Relaxed crystal structures

LiBeN (P21/c), relaxed in HSE06:
{"group": "P2_1/c", "cell": {"a": 4.507, "b": 4.711, "c": 5.763, "beta": 125.12}, "sites": [["Li", "4e", 0.3234, 0.0415, 0.5877], ["Be", "4e", 0.9193, 0.1074, 0.1072], ["N", "4e", 0.1518, 0.8041, 0.1999]]}

BeSiN2 (Pm), relaxed in HSE06:
{"group": "Pm", "cell": {"a": 4.944, "b": 2.862, "c": 7.185, "beta": 103.41}, "sites": [["Be", "1a", 0, 0, 0], ["Be", "1a", 0.7756, 0, 0.3329], ["Be", "1a", 0.5532, 0, 0.6667], ["Si", "1b", 0.5033, 0.5, 0.0004], ["Si", "1b", 0.2761, 0.5, 0.3328], ["Si", "1b", 0.0503, 0.5, 0.6671], ["N", "1a", 0.0844, 0, 0.2513], ["N", "1a", 0.8583, 0, 0.5854], ["N", "1a", 0.6395, 0, 0.9193], ["N", "1b", 0.5803, 0.5, 0.2506], ["N", "1b", 0.3558, 0.5, 0.5828], ["N", "1b", 0.1424, 0.5, 0.9164]]}

BeSiN2 (Cm), relaxed in HSE06:
{"group": "Cm", "cell": {"a": 4.982, "b": 8.594, "c": 4.662, "beta": 89.94}, "sites": [["Si", "2a", 0, 0, 0], ["Be", "4b", -0.0136, 0.3382, 0.0075], ["Be", "2a", 0.3321, 0, 0.5248], ["Si", "4b", 0.3173, 0.3295, 0.5147], ["N", "2a", -0.0209, 0, 0.3839], ["N", "4b", -0.0091, 0.3308, 0.3901], ["N", "2a", 0.323, 0, 0.8902], ["N", "4b", 0.3262, 0.3356, 0.886]]}

BeSiN2 (Cm), relaxed in HSE06:
{"group": "Cm", "cell": {"a": 14.061, "b": 2.869, "c": 4.946, "beta": 96.25}, "sites": [["Be", "2a", 0, 0, 0], ["Be", "2a", 0.1667, 0, 0.3995], ["Be", "2a", 0.3383, 0, 0.7948], ["Si", "2a", 0.5012, 0, 0.5265], ["Si", "2a", 0.6668, 0, 0.902], ["Si", "2a", 0.8311, 0, 0.2882], ["N", "2a", 0.1272, 0, 0.0539], ["N", "2a", 0.2938, 0, 0.4431], ["N", "2a", 0.4607, 0, 0.8353], ["N", "2a", 0.6258, 0, 0.5545], ["N", "2a", 0.7921, 0, 0.9447], ["N", "2a", 0.9588, 0, 0.3353]]}

BeGeN2 (Cm), relaxed in HSE06:
{"group": "Cm", "cell": {"a": 5.143, "b": 8.859, "c": 4.827, "beta": 89.95}, "sites": [["Ge", "2a", 0, 0, 0], ["Be", "4b", -0.0206, 0.3402, 0.0067], ["Be", "2a", 0.3251, 0, 0.5202], ["Ge", "4b", 0.3063, 0.3277, 0.5142], ["N", "2a", -0.0104, 0, 0.3934], ["N", "4b", -0.0256, 0.3395, 0.3765], ["N", "2a", 0.332, 0, 0.8771], ["N", "4b", 0.3128, 0.3283, 0.8971]]}
